Relaxed structures: amorphous SiO2/HfO2 with an oxide layer of 50% Be and 50% Sc

Each slab has the added oxide between SiO2 below and HfO2 above. Learned potentials melted, quenched and relaxed it. DFT then relaxed only its middle, for up to 12 steps.

A slab (Be4Hf24O106Sc4Si24), relaxed in r2SCAN:
162
Lattice="10.5 0 0 0 10.5 0 0 0 28" pbc="T T F"
O 8.869 8.301 5.191
O 10.175 5.834 5.312
O 0.759 0.532 5.448
O 6.502 7.397 5.438
O 6.655 10.052 5.441
O 0.396 3.266 5.494
O 6.299 2.237 5.577
O 8.28 4 5.592
O 0.887 8.255 5.753
Si 7.415 8.677 5.835
Si 10.03 7.358 5.879
Si 9.808 4.388 5.986
O 5.803 4.938 5.99
Si 6.811 3.659 6.184
Si 0.844 1.93 6.299
Si 6.358 0.833 6.422
Si 0.954 9.727 6.434
Si 6.037 6.415 6.633
O 2.39 1.992 6.862
O 4.859 0.7 7.138
O 2.43 9.941 7.102
O 7.738 0.859 7.321
O 4.779 7.23 7.275
O 9.678 7.114 7.442
O 10.222 1.77 7.498
O 7.6 8.695 7.477
O 10.159 9.803 7.456
Si 3.263 0.778 7.572
O 9.866 4.404 7.601
O 6.827 3.411 7.78
O 7.197 6.24 7.792
Si 9.21 0.554 7.968
Si 8.287 7.394 8.21
O 2.878 5.903 8.342
O 4.265 3.652 8.599
Si 3.914 7.117 8.618
Si 5.845 3.466 9.052
O 1.546 3.843 9.138
Si 10.436 4.197 9.133
O 3.301 0.874 9.177
Si 3.006 4.514 9.192
O 2.964 8.26 9.253
O 8.931 0.542 9.541
O 4.993 6.915 9.837
O 8.559 7.559 9.768
O 6.205 2.117 9.851
O 0.879 1.016 10.035
O 9.717 3.027 10.038
O 10.22 5.548 10.001
O 6.172 4.651 10.136
Si 9.908 1.456 10.444
O 0.598 8.01 10.416
Si 2.394 0.805 10.514
Si 9.84 6.997 10.625
O 3.572 4.907 10.693
Si 2.16 8.332 10.671
Si 5.047 5.63 10.802
O 2.438 9.827 11.199
Si 6.246 1.842 11.433
O 6.108 0.287 11.595
O 2.797 1.905 11.581
O 2.681 7.302 11.836
O 9.594 0.974 11.968
O 5.218 2.903 12.15
O 9.38 6.98 12.154
O 7.603 2.459 12.282
O 5.525 5.936 12.326
Be 6.024 9.536 12.375
O 7.131 8.498 12.876
Be 8.62 7.963 12.974
Si 8.619 1.455 13.191
O 4.773 9.07 13.175
Sc 3.549 2.392 13.281
Sc 6.328 4.209 13.278
O 2.022 5.195 13.404
Si 2.476 6.774 13.353
Be 4.017 10.3 13.667
O 2.579 0.353 13.92
O 7.577 0.479 13.986
Hf 5.685 7.365 14.009
O 4.887 1.032 14.088
O 1.265 7.554 14.078
O 9.748 1.802 14.311
O 3.808 6.859 14.27
O 9.036 8.678 14.336
Be 7.625 9.42 14.307
O 1.823 2.93 14.479
O 7.069 5.809 14.466
O 4.822 3.604 14.645
O 7.458 3.24 14.712
Si 1.393 4.486 14.731
Hf 1.012 1.03 14.841
O 10.305 4.782 14.913
Hf 6.131 1.876 15.349
O 6.482 8.861 15.396
Hf 0.05 7.979 15.481
Hf 8.468 4.779 15.642
O 0.894 9.725 15.871
O 2.159 5 16.099
Sc 4.148 4.345 16.419
O 8.821 6.634 16.527
O 7.456 0.827 16.654
O 1.759 1.359 16.675
O 5.043 6.029 16.681
O 4.611 0.605 16.75
O 5.634 2.969 17.094
O 1.024 7.391 17.122
Hf 6.147 9.722 17.144
Sc 2.745 10.052 17.075
O 8.309 3.685 17.338
O 4.291 8.739 17.563
O 0.508 3.855 17.885
Hf 1.302 5.702 18.008
Hf 8.181 1.937 18.232
O 3.197 3.256 18.181
O 6.858 8.285 18.289
Hf 4.599 1.88 18.412
Hf 1.321 2.238 18.401
Hf 8.197 6.753 18.428
Hf 4.872 6.98 18.352
O 9.964 1.181 18.681
O 3.127 6.024 18.843
O 2.941 0.615 18.851
O 6.445 0.819 18.901
O 6.551 5.789 18.92
O 9.989 6.022 18.97
O 1.261 1.967 20.532
O 4.765 1.963 20.532
O 8.269 1.966 20.536
O 1.265 7.218 20.544
O 4.767 7.213 20.541
O 8.272 7.215 20.54
O 1.268 4.691 20.74
O 4.764 4.686 20.73
O 8.27 4.689 20.735
O 1.269 9.938 20.732
O 4.77 9.936 20.726
O 8.273 9.938 20.73
Hf 3.019 0.553 21.012
Hf 6.521 0.553 21.015
Hf 10.02 0.557 21.018
Hf 3.017 5.805 21.028
Hf 6.517 5.804 21.021
Hf 10.019 5.807 21.029
Hf 1.266 3.215 22.122
Hf 4.765 3.215 22.117
Hf 8.267 3.218 22.122
Hf 1.269 8.471 22.127
Hf 4.77 8.469 22.122
Hf 8.271 8.47 22.123
O 3.015 1.922 22.483
O 6.516 1.922 22.488
O 10.017 1.925 22.493
O 6.513 4.364 22.545
O 3.019 7.176 22.498
O 6.522 7.174 22.493
O 10.018 7.177 22.502
O 3.022 9.619 22.545
O 6.52 9.616 22.543
O 10.02 9.621 22.55
O 3.019 4.364 22.555
O 10.016 4.366 22.554

A slab (Be4Hf24O106Sc4Si24), relaxed in r2SCAN:
162
Lattice="10.5 0 0 0 10.5 0 0 0 28" pbc="T T F"
O 4.819 0.511 5.212
O 2.461 5.691 5.375
O 5.513 8.206 5.364
O 2.208 0.648 5.54
O 7.657 6.452 5.517
O 1.726 8.403 5.479
O 7.354 10.024 5.479
O 10.147 10.12 5.452
O 3.628 3.132 5.566
O 5.112 5.533 5.552
O 10.402 6.494 5.746
Si 5.764 9.775 5.807
Si 3.611 1.467 5.888
Si 3.704 4.766 5.978
Si 6.106 6.777 5.955
Si 1.471 6.856 6.013
Si 1.202 9.896 5.958
Si 8.765 9.824 6.296
Si 8.962 6.721 6.487
O 8.879 8.307 6.892
O 5.441 9.821 7.414
O 8.666 0.412 7.486
O 3.866 1.414 7.489
O 8.414 3.063 7.634
O 3.632 4.993 7.599
O 1.766 6.825 7.622
O 6.324 6.992 7.561
O 1.096 9.805 7.563
O 8.94 5.704 7.767
Si 5.03 0.634 8.305
Si 7.987 1.631 8.283
O 6.371 1.542 8.356
Si 3.048 6.274 8.444
Si 8.961 4.293 8.564
O 4.09 7.516 8.642
O 1.146 1.553 8.855
O 0.04 3.918 8.924
Si 1.101 0.001 8.951
Si 5.629 7.194 9.046
O 4.258 0.21 9.633
O 8.625 1.409 9.742
O 5.89 5.748 9.732
Si 0.881 2.879 9.809
O 8.159 4.422 9.936
O 2.585 5.92 9.915
O 0.828 9.621 10.176
O 6.065 8.21 10.267
O 2.246 3.394 10.412
Si 6.953 5.133 10.775
Be 2.238 4.908 10.924
O 0.061 2.319 11.116
O 9.622 7.883 11.207
Si 4.28 0.509 11.25
Si 9.179 1.453 11.261
O 5.605 1.44 11.392
O 6.164 3.965 11.538
Si 10.466 9.167 11.553
O 2.887 1.09 11.727
O 7.574 6.168 11.838
O 9.524 10.488 11.819
Si 5.706 8.436 11.882
O 4.615 9.608 11.943
O 8.075 2.192 12.141
Si 6.477 2.525 12.177
Be 8.905 6.967 12.154
O 1.717 4.742 12.357
Hf 2.09 2.728 12.67
O 4.947 7.172 12.672
O 1.075 8.972 12.669
O 6.962 8.714 12.875
O 6.178 2.568 13.73
O 9.181 6.832 13.669
O 0.554 2.432 13.847
O 3.537 3.035 13.841
Be 1.691 5.373 13.775
Sc 6.944 6.711 13.965
Si 3.959 7.265 14.077
O 2.946 6.08 14.175
O 3.166 8.681 14.209
Si 1.573 9.054 14.226
Be 4.905 3.215 14.418
O 8.146 4.836 14.664
O 0.461 5.017 14.706
Sc 7.469 9.884 14.718
O 1.24 0.022 14.765
Si 9.519 5.74 14.835
O 8.721 0.979 14.917
O 0.718 7.987 15.092
Sc 7.643 2.88 15.214
O 5.175 7.165 15.163
O 5.934 0.388 15.335
O 7.504 7.943 15.358
Hf 0.145 1.501 15.452
O 5.548 3.991 15.563
O 9.381 3.019 16.433
O 9.697 6.145 16.481
O 1.477 2.57 16.778
Sc 0.463 4.357 16.969
O 1.845 5.947 17.006
Hf 0.837 7.677 17.033
Hf 6.187 7.76 16.965
O 1.83 9.382 17.04
O 7.435 9.633 17.008
O 6.903 2.482 17.132
O 7.192 5.935 17.05
Hf 5.895 0.557 17.272
Hf 5.798 4.476 17.426
O 4.9 9.199 17.69
O 4.812 6.339 17.762
O 4.056 1.082 17.87
O 9.572 0.842 18.161
O 4.106 3.932 18.299
O 9.754 7.949 18.331
Hf 2.66 2.445 18.408
Hf 8.534 2.588 18.416
Hf 3.08 5.806 18.549
Hf 8.56 6.113 18.465
Hf 3.06 9.686 18.457
O 9.628 4.371 18.563
Hf 8.608 9.678 18.602
O 2.171 7.71 18.936
O 7.204 7.765 18.93
O 7.108 0.726 19.032
O 1.721 4.238 18.977
O 7.125 4.257 19.017
O 1.837 0.728 19.074
O 3.066 2.499 20.625
O 8.319 2.5 20.643
O 3.062 5.998 20.624
O 8.314 6.003 20.642
O 3.067 9.512 20.626
O 8.322 9.509 20.643
O 0.536 2.499 20.829
O 5.793 2.502 20.835
O 0.534 5.998 20.825
O 5.788 6.003 20.829
O 0.539 9.501 20.831
O 5.794 9.504 20.834
Hf 1.654 0.751 21.111
Hf 6.908 0.753 21.128
Hf 1.65 4.249 21.108
Hf 6.904 4.252 21.125
Hf 1.649 7.75 21.107
Hf 6.903 7.753 21.126
Hf 4.313 2.501 22.215
Hf 9.57 2.497 22.225
Hf 4.312 6.001 22.213
Hf 9.568 5.998 22.224
Hf 4.316 9.504 22.214
Hf 9.573 9.5 22.226
O 0.22 0.749 22.646
O 3.022 0.756 22.586
O 5.463 0.751 22.648
O 8.277 0.752 22.604
O 0.215 4.248 22.643
O 3.019 4.253 22.582
O 5.459 4.254 22.643
O 8.273 4.251 22.599
O 0.216 7.746 22.641
O 3.019 7.753 22.576
O 5.458 7.752 22.644
O 8.273 7.752 22.599

A slab (Be4Hf24O106Sc4Si24), relaxed in r2SCAN:
162
Lattice="10.5 0 0 0 10.5 0 0 0 28" pbc="T T F"
O 3.666 2.724 5.241
O 3.032 5.545 5.164
O 1.016 7.548 5.199
O 10.329 9.98 5.389
O 8.821 7.913 5.465
O 4.324 0.111 5.625
O 6.169 8.656 5.589
O 1.853 0.997 5.772
O 6.963 6.157 5.829
Si 2.386 6.914 5.846
O 3.54 8.05 5.826
O 9.912 2.078 5.885
Si 3.625 4.202 5.93
Si 10.304 8.427 5.867
Si 3.38 1.358 6.092
Si 7.364 7.682 6.133
Si 0.332 0.782 6.208
Si 4.714 9.126 6.17
O 7.902 3.769 6.317
O 5.187 4.408 6.298
O 10.488 4.592 6.609
Si 6.7 4.818 6.675
Si 9.413 3.357 6.753
O 2.556 3.998 7.154
O 1.871 6.428 7.33
O 10.494 8.426 7.497
Si 1.29 4.928 7.566
O 3.558 1.579 7.699
O 7.48 7.823 7.732
O 0.295 0.471 7.811
O 4.841 9.188 7.771
O 9.469 2.91 8.313
O 6.757 5.049 8.286
Si 10.331 9.633 8.587
O 4.723 3.605 8.913
O 8.748 9.799 8.897
O 0.999 4.444 9.036
O 5.481 0.872 9.076
Si 4.287 2.015 9.068
Si 7.84 8.472 9.136
Si 5.189 9.77 9.242
Si 6.079 4.264 9.495
O 7.15 3.012 9.753
Si 8.83 3.017 9.776
O 6.49 9.038 9.835
O 8.546 7.381 10.03
O 0.605 9.425 9.978
O 1.154 6.903 10.383
O 4.039 9.517 10.371
O 3.651 1.96 10.567
Sc 0.652 5.13 10.72
O 8.813 1.754 10.831
O 9.291 4.198 10.796
Be 7.191 1.711 10.852
O 6.03 5.089 10.864
Si 0.76 8.259 11.123
O 4.516 7.112 11.163
Be 8.621 7.556 11.512
O 6.01 1.384 11.632
Si 3.725 8.485 11.59
Si 5.771 6.343 11.867
O 2.154 8.592 11.948
Si 4.512 1.831 11.986
O 1.262 3.864 12.149
O 9.957 8.071 12.082
O 7.244 7.081 12.235
Sc 9.395 2.992 12.556
O 3.828 0.654 12.905
O 4.499 3.146 12.892
O 4.417 8.648 13.097
O 7.999 2.123 13.428
O 5.358 6.004 13.405
Si 1.407 3.948 13.734
Si 4.491 10.082 13.918
O 0.315 2.741 14.082
O 1.048 5.527 14.078
O 6.082 10.32 14.146
O 8.358 4.851 14.166
Be 4.201 3.476 14.317
Sc 7.328 6.679 14.271
Be 4.632 7.071 14.371
O 2.665 3.655 14.714
Hf 7.388 1.082 14.927
O 3.255 6.935 15.086
Si 1.754 6.388 15.26
O 5.808 7.561 15.283
O 3.639 9.959 15.273
O 9.245 0.505 15.422
O 8.351 8.021 15.372
Si 8.414 4.22 15.642
O 4.84 3.494 15.728
O 0.995 7.76 15.66
Hf 0.036 1.996 16.017
O 7.46 2.888 15.957
O 9.867 3.84 16.174
Hf 9.848 8.751 16.46
O 1.705 5.406 16.596
Sc 2.758 8.836 16.592
O 6.153 0.376 16.667
O 7.669 5.238 16.693
Hf 6.5 8.787 16.717
Hf 3.129 3.821 16.935
O 1.013 10.062 16.877
O 1.75 2.231 17.097
Hf 6.097 3.653 17.447
O 4.636 5.31 17.444
O 8.289 9.533 17.434
O 4.633 8.711 17.549
O 9.899 7.245 17.844
O 9.819 1.748 17.898
O 4.355 2.585 18.028
O 6.665 7.369 18.232
O 2.646 7.416 18.332
Hf 4.975 0.694 18.399
Hf 1.144 0.734 18.53
O 6.761 2.082 18.548
Hf 1.16 6.013 18.518
Hf 8.261 6.069 18.528
Hf 8.234 0.665 18.599
Hf 4.635 6.866 18.589
O 3.023 10.478 18.847
O 2.597 4.647 18.92
O 9.937 4.957 19.04
O 6.681 4.804 19.05
O 6.476 10.045 19.116
O 10.061 10.114 19.14
O 1.231 0.811 20.658
O 4.738 0.813 20.653
O 8.241 0.807 20.662
O 1.228 6.058 20.658
O 4.737 6.058 20.655
O 8.233 6.057 20.658
O 1.232 3.533 20.847
O 4.735 3.536 20.848
O 8.232 3.529 20.847
O 1.236 8.786 20.85
O 4.74 8.788 20.838
O 8.242 8.783 20.85
Hf 2.982 4.654 21.14
Hf 6.486 4.654 21.142
Hf 9.981 4.652 21.14
Hf 2.989 9.905 21.136
Hf 6.492 9.905 21.136
Hf 9.989 9.906 21.147
Hf 1.234 2.069 22.239
Hf 4.736 2.071 22.237
Hf 8.234 2.069 22.243
Hf 1.233 7.32 22.239
Hf 4.736 7.323 22.232
Hf 8.235 7.318 22.24
O 2.99 0.781 22.604
O 6.486 0.782 22.606
O 9.989 0.78 22.619
O 2.983 6.033 22.604
O 6.486 6.032 22.61
O 9.983 6.029 22.61
O 2.983 3.222 22.667
O 6.484 3.223 22.671
O 9.982 3.221 22.668
O 2.989 8.472 22.661
O 6.484 8.473 22.662
O 9.986 8.47 22.675

A slab (Be4Hf24O106Sc4Si24), relaxed in r2SCAN:
162
Lattice="10.5 0 0 0 10.5 0 0 0 28" pbc="T T F"
O 9.397 2.346 5.143
O 0.727 4.237 5.177
O 8.346 4.826 5.15
Si 9.644 3.925 5.545
O 1.41 1.772 5.613
O 10.32 10.194 5.634
O 3.377 3.662 5.82
O 6.551 6.678 5.757
Si 10.37 1.303 5.929
Si 1.814 3.294 6.023
O 2.364 9.515 6.138
Si 7.235 5.285 6.267
O 6.019 4.172 6.412
O 4.699 8.564 6.362
Si 0.819 9.331 6.589
O 4.219 6.012 6.682
Si 5.361 7.169 6.749
Si 4.443 4.417 6.804
O 0.429 7.787 6.917
O 9.6 4.135 7.132
Si 3.451 9.07 7.266
O 9.992 1.498 7.511
O 1.483 3.366 7.621
O 7.773 5.666 7.776
O 2.749 7.837 8.104
O 0.869 9.965 8.089
O 4.112 3.984 8.329
Si 0.24 4.218 8.25
Si 1.226 7.245 8.266
O 5.928 7.349 8.277
O 4.053 10.207 8.269
O 0.948 5.666 8.362
Si 10.428 0.563 8.764
Si 6.965 6.32 9.028
O 9.038 10.491 9.39
O 10.11 3.689 9.604
O 6.435 10.22 9.56
O 6.006 5.201 9.743
O 0.66 7.765 9.688
Si 4.831 10.015 9.711
Si 4.566 4.511 9.789
O 0.736 1.331 9.917
O 7.874 6.923 10.187
Si 7.762 0.228 10.333
O 3.497 5.782 10.337
O 4.613 8.501 10.342
Si 0.567 2.804 10.614
O 1.981 3.575 10.584
O 4.29 0.662 10.701
O 7.583 1.799 10.809
O 4.619 3.33 10.858
Be 2.119 5.002 10.862
Si 3.843 7.318 11.117
Si 0.924 7.463 11.251
O 1.053 5.841 11.576
O 2.441 7.963 11.568
Si 4.391 1.944 11.688
O 7.982 9.802 11.698
O 10.285 2.776 11.973
Sc 8.433 7.155 12.037
O 10.225 7.972 12.136
Si 7.258 2.333 12.336
O 4.639 6.729 12.371
O 5.742 1.839 12.609
O 3.093 1.968 12.607
O 7.452 3.822 12.941
Be 0.405 5.343 12.968
O 9.336 5.548 13.048
O 8.363 1.447 13.196
Si 8.277 10.321 13.237
Be 10.046 2.194 13.338
O 6.99 7.042 13.47
Si 5.449 6.597 13.757
O 9.66 9.865 13.856
Si 2.467 1.474 14.033
Si 8.549 4.468 14.021
O 0.825 1.633 14.061
O 1.2 4.871 14.13
O 7.033 9.912 14.138
O 2.955 10.486 14.325
O 9.551 3.261 14.438
O 5.2 5.355 14.712
O 5.063 7.873 14.761
O 1.684 7.945 14.97
O 2.755 2.579 15.175
Hf 10.492 8.783 15.288
Sc 3.359 8.855 15.27
Hf 0.947 3.417 15.368
O 8.104 5.096 15.437
O 8.826 7.691 15.405
Hf 6.966 8.405 15.396
Sc 4.913 5.763 16.652
O 10.339 9.999 16.826
O 3.168 4.649 16.936
O 0.23 4.879 16.873
O 4.18 9.695 16.89
O 6.998 9.745 16.935
O 10.456 2.285 17.031
Hf 8.879 6.16 16.996
O 6.886 7.048 17.045
O 3.471 7.238 17.067
O 7.059 1.907 17.215
O 0.143 7.411 17.157
Sc 8.898 0.886 17.481
Hf 5.372 0.704 17.599
O 3.51 1.626 17.597
Hf 1.803 6.092 17.554
O 5.437 4.457 18.11
Be 2.256 0.945 18.276
O 8.612 4.625 18.332
Hf 7.045 3.346 18.646
Hf 3.524 3.424 18.571
Hf 10.496 3.499 18.595
Hf 3.684 8.643 18.625
Hf 0.078 8.887 18.631
O 1.932 9.962 18.577
Hf 7.058 8.531 18.676
O 8.816 9.908 18.87
O 1.754 4.665 18.979
O 8.792 7.352 18.96
O 1.707 2.14 19.114
O 8.862 2.182 19.127
O 1.848 7.444 19.119
O 5.308 7.414 19.136
O 5.412 9.942 19.074
O 5.343 2.165 19.161
O 0.057 3.323 20.76
O 3.563 3.319 20.758
O 7.064 3.321 20.759
O 0.056 8.575 20.772
O 3.563 8.571 20.77
O 7.064 8.573 20.771
O 0.064 0.795 20.958
O 3.565 0.792 20.955
O 7.066 0.793 20.958
O 0.066 6.048 20.966
O 3.566 6.046 20.962
O 7.067 6.046 20.963
Hf 1.815 1.908 21.241
Hf 5.317 1.907 21.241
Hf 8.814 1.911 21.244
Hf 1.815 7.16 21.255
Hf 5.317 7.159 21.255
Hf 8.815 7.164 21.258
Hf 0.065 4.572 22.347
Hf 3.566 4.57 22.344
Hf 7.066 4.57 22.346
Hf 0.064 9.827 22.354
Hf 3.565 9.826 22.35
Hf 7.065 9.825 22.353
O 1.814 3.278 22.712
O 5.315 3.277 22.713
O 8.813 3.278 22.718
O 1.812 8.531 22.725
O 5.314 8.53 22.727
O 8.812 8.531 22.733
O 1.816 0.473 22.772
O 5.314 0.473 22.773
O 8.815 0.475 22.775
O 1.819 5.718 22.778
O 5.316 5.717 22.777
O 8.817 5.719 22.779

A slab (Be4Hf24O106Sc4Si24), relaxed in r2SCAN:
162
Lattice="10.5 0 0 0 10.5 0 0 0 28" pbc="T T F"
O 9.19 0.723 5.129
O 6.332 1.3 5.109
O 3.861 0.31 5.272
O 1.359 10.039 5.355
O 3.289 8.157 5.536
O 3.444 5.372 5.688
Si 7.74 1.018 5.883
Si 2.856 9.693 5.918
Si 10.483 0.13 6.001
Si 4.929 1.329 5.962
O 4.402 2.863 6.043
Si 3.821 6.833 6.315
O 5.456 6.79 6.332
Si 3.469 4.04 6.638
O 7.414 4.981 6.602
O 1.947 3.514 6.688
O 8.003 7.577 6.698
O 7.447 10.14 6.665
O 9.841 3.925 6.836
O 0.426 1.409 6.871
O 7.867 2.301 6.87
O 9.927 9.384 6.874
Si 6.879 6.454 7.027
Si 0.567 2.962 7.262
Si 8.284 3.799 7.297
Si 8.409 9.022 7.303
O 5.157 0.792 7.496
O 3.045 9.826 7.548
O 3.082 6.84 7.793
O 3.98 4.497 8.143
O 5.314 8.679 8.316
Si 4.472 10.071 8.322
O 6.716 6.516 8.646
O 0.556 2.949 8.88
O 8.104 3.951 8.889
O 8.279 9.181 8.895
Si 3.36 5.8 8.998
Si 5.722 7.497 9.421
O 1.982 5.691 9.82
O 4.481 6.585 9.936
O 4.213 10.489 9.869
O 0.225 0.717 10.362
Si 0.282 2.359 10.382
Si 8.008 3.772 10.449
Si 7.659 9.373 10.363
O 6.716 0.17 10.544
O 6.646 8.103 10.623
O 6.527 3.168 10.679
O 9.303 2.89 10.908
O 0.804 8.522 10.856
O 8.044 5.245 11.137
Si 5.197 0.145 11.17
O 3.813 3.826 11.212
Sc 1.01 6.612 11.203
Si 0.008 9.864 11.25
O 1.426 2.851 11.433
O 8.915 9.473 11.364
Si 5.228 3.129 11.617
O 4.918 1.563 11.901
Si 2.521 3.742 12.266
O 4.979 9.487 12.252
O 1.965 5.298 12.534
Si 8.228 5.816 12.637
O 9.723 6.421 12.698
O 0.416 10.322 12.769
O 5.617 3.893 12.991
O 6.841 6.495 13.271
O 0.141 3.903 13.618
O 8.02 4.448 13.634
O 3.181 3.076 13.67
Sc 5.398 8.312 13.729
O 7.419 0.499 13.838
Be 6.348 4.997 13.853
O 3.623 7.498 13.995
Be 4.692 3.459 14.188
Sc 0.717 5.704 14.174
O 0.968 8.008 14.154
Si 0.576 9.597 14.19
Be 8.824 0.791 14.365
Si 9.297 3.697 14.429
Be 2.452 8.313 14.744
O 9.022 2.205 14.856
O 2.02 10.092 14.885
O 5.149 10.214 14.928
Si 6.358 0.849 14.958
O 5.386 2.177 15.017
O 9.677 10.029 14.97
O 5.278 4.836 15.137
Sc 3.526 1.076 15.267
O 2.169 5.26 15.495
O 9.492 4.855 15.614
Hf 3.91 6.454 15.806
O 5.377 7.826 15.892
O 2.689 7.954 16.305
O 7.03 0.538 16.467
O 3.457 2.497 16.803
O 0.139 8.268 17.024
O 7.557 8.527 17.045
O 0.487 0.282 17.148
O 0.368 2.973 17.116
Hf 5.669 9.438 17.147
Hf 9.214 9.681 17.071
O 3.751 10.442 17.074
O 7.495 3.241 17.17
Hf 2.128 4.128 17.206
Hf 5.635 4.167 17.16
Hf 9.322 4.32 17.547
O 3.866 5.195 17.47
Hf 1.955 9.45 17.485
O 6.523 5.75 17.652
O 0.759 5.369 17.963
O 8.926 0.602 18.493
O 5.656 0.564 18.647
Hf 0.382 1.653 18.644
Hf 7.292 1.766 18.582
O 8.947 5.933 18.641
Hf 7.341 7.247 18.632
Hf 3.803 1.524 18.659
Hf 0.196 7.117 18.691
O 5.461 3.09 18.928
O 5.669 8.393 18.895
O 2.111 0.486 18.984
O 9.14 3.027 19.134
O 2.146 3.053 19.053
O 1.861 8.277 19.066
O 9.088 8.447 19.092
O 0.308 1.919 20.737
O 3.805 1.92 20.738
O 7.307 1.92 20.738
O 0.309 7.17 20.741
O 3.806 7.169 20.742
O 7.304 7.171 20.742
O 0.306 4.441 20.93
O 3.807 4.442 20.934
O 7.307 4.442 20.932
O 0.306 9.691 20.932
O 3.809 9.694 20.931
O 7.305 9.691 20.935
Hf 2.056 3.324 21.222
Hf 5.556 3.325 21.223
Hf 9.056 3.324 21.222
Hf 2.057 8.574 21.225
Hf 5.555 8.573 21.228
Hf 9.056 8.574 21.226
Hf 0.307 0.658 22.318
Hf 3.808 0.658 22.32
Hf 7.307 0.657 22.321
Hf 0.307 5.907 22.32
Hf 3.806 5.908 22.323
Hf 7.306 5.908 22.321
O 2.055 1.948 22.695
O 5.557 1.942 22.69
O 9.056 1.944 22.691
O 2.054 4.756 22.749
O 9.057 4.754 22.749
O 2.056 7.198 22.698
O 5.553 7.193 22.697
O 9.057 7.195 22.695
O 2.058 10.008 22.748
O 5.557 4.753 22.752
O 5.556 10.002 22.756
O 9.057 10.004 22.753

A slab (Be4Hf24O106Sc4Si24), relaxed in r2SCAN:
162
Lattice="10.5 0 0 0 10.5 0 0 0 28" pbc="T T F"
O 3.067 4.83 5.125
O 5.625 4.54 5.245
O 4.667 7.1 5.193
O 2.52 8.545 5.32
O 5.421 1.825 5.506
O 1.335 2.779 5.535
Si 4.436 5.567 5.639
O 4.965 9.688 5.638
O 0.708 10.421 5.577
O 0.04 7.7 5.655
O 9.241 5.176 5.765
Si 4.02 8.399 5.929
O 3.071 0.876 6.026
O 7.597 3.036 6.004
Si 1.106 8.886 6.038
Si 1.522 1.25 6.14
Si 5.995 3.208 6.11
Si 2.011 4.146 6.167
Si 4.64 0.647 6.271
Si 10.241 6.297 6.433
O 1.077 5.396 6.621
Si 8.636 4.002 6.735
O 4.352 5.691 7.26
O 9.753 3.099 7.476
O 2.792 3.655 7.52
O 5.402 3.393 7.634
O 3.855 8.33 7.559
O 1.115 1.322 7.685
O 1.316 8.785 7.664
O 5.012 0.699 7.856
O 7.817 4.798 7.891
O 9.558 6.74 7.852
Si 4.153 4.334 8.119
Si 10.461 2.067 8.494
Si 2.661 8.774 8.582
Si 8.626 5.834 8.821
O 9.531 0.913 9.172
O 3.072 10.148 9.303
Si 4.478 0.467 9.39
O 7.584 6.783 9.64
O 0.599 2.924 9.708
O 4.192 4.724 9.655
O 2.455 7.59 9.651
O 9.495 5.041 9.894
O 4.149 1.859 10.161
O 5.524 10.072 10.292
Si 9.498 0.407 10.722
O 7.992 10.435 11.002
O 0.002 9.688 11.093
Si 4.442 5.142 11.188
Si 7.235 6.677 11.21
Si 2.124 7.183 11.173
Si 0.554 2.799 11.33
O 0.638 6.538 11.29
Si 9.945 5.476 11.385
O 5.923 5.771 11.464
Si 6.6 9.816 11.476
O 9.944 1.66 11.656
Si 3.681 2.334 11.676
O 2.085 2.582 11.739
O 3.29 6.162 11.651
O 6.855 8.155 11.813
O 4.389 3.785 12.049
O 8.553 6.119 12.024
O 10.493 4.138 12.079
O 2.106 8.485 12.097
Si 0.833 9.424 12.492
O 4.221 1.318 12.74
O 6.243 10.194 12.98
O 1.394 0.231 13.212
O 10.467 8.785 13.7
Sc 6.611 8.461 14.125
Sc 4.938 0.679 14.402
O 3.843 6.197 14.773
Be 9.601 8.374 14.946
O 4.977 9.191 14.945
O 8.191 9.379 14.917
O 7.289 4.567 15.02
Be 8.682 5.511 15.083
O 3.011 0.843 15.219
Hf 5.24 4.919 15.226
Hf 1.203 10.201 15.15
O 9.785 1.02 15.335
O 9.697 4.328 15.289
O 9.111 6.938 15.299
O 6.907 1.191 15.358
O 6.194 6.944 15.44
O 2.353 8.642 15.412
Si 8.314 0.368 15.544
Be 8.364 3.64 15.709
O 4.436 3.171 15.765
Hf 3.962 7.806 15.972
Be 0.496 4.448 16.07
O 10.414 8.83 16.287
O 1.228 3.217 16.714
Hf 3.03 2.052 16.779
O 0.879 5.684 16.993
O 8.323 2.932 17.096
O 4.99 5.516 17.138
O 8.333 0.349 17.223
O 1.348 0.625 17.173
O 8.332 5.629 17.333
Hf 9.917 7.136 17.347
O 4.735 0.906 17.383
Sc 10.156 1.857 17.4
Sc 6.633 1.664 17.536
Hf 6.64 6.857 17.458
O 5.375 8.399 17.625
O 8.086 8.126 17.876
O 2.955 8.761 18.108
O 3.142 3.315 18.5
O 6.402 3.294 18.74
Hf 1.352 4.59 18.694
Hf 4.609 9.925 18.734
O 10.178 3.323 18.849
Hf 8.381 4.304 18.79
Hf 1.412 9.821 18.758
Hf 4.707 4.507 18.875
O 10.329 8.544 18.895
Hf 8.592 9.733 18.879
O 6.626 0.279 19.184
O 10.077 0.624 19.21
O 10.075 5.831 19.247
O 3.029 5.734 19.292
O 6.494 5.873 19.274
O 2.996 0.557 19.358
O 1.313 4.63 20.91
O 4.81 4.628 20.911
O 8.31 4.629 20.909
O 1.311 9.88 20.908
O 4.81 9.879 20.909
O 8.311 9.88 20.906
O 1.313 1.907 21.103
O 4.812 1.906 21.103
O 8.311 1.906 21.102
O 1.312 7.157 21.103
O 4.811 7.155 21.106
O 8.312 7.156 21.102
Hf 3.061 0.793 21.393
Hf 6.561 0.793 21.392
Hf 10.062 0.794 21.391
Hf 3.061 6.043 21.395
Hf 6.561 6.042 21.394
Hf 10.062 6.043 21.394
Hf 1.312 3.378 22.492
Hf 4.812 3.378 22.494
Hf 8.312 3.378 22.493
Hf 1.312 8.63 22.493
Hf 4.813 8.629 22.494
Hf 8.312 8.629 22.49
O 3.063 2.231 22.917
O 6.562 2.233 22.917
O 10.061 2.231 22.916
O 3.059 4.673 22.869
O 6.561 4.674 22.869
O 10.061 4.672 22.866
O 3.062 7.482 22.919
O 6.563 7.484 22.916
O 10.062 7.482 22.918
O 3.059 9.924 22.867
O 6.562 9.924 22.866
O 10.06 9.923 22.864
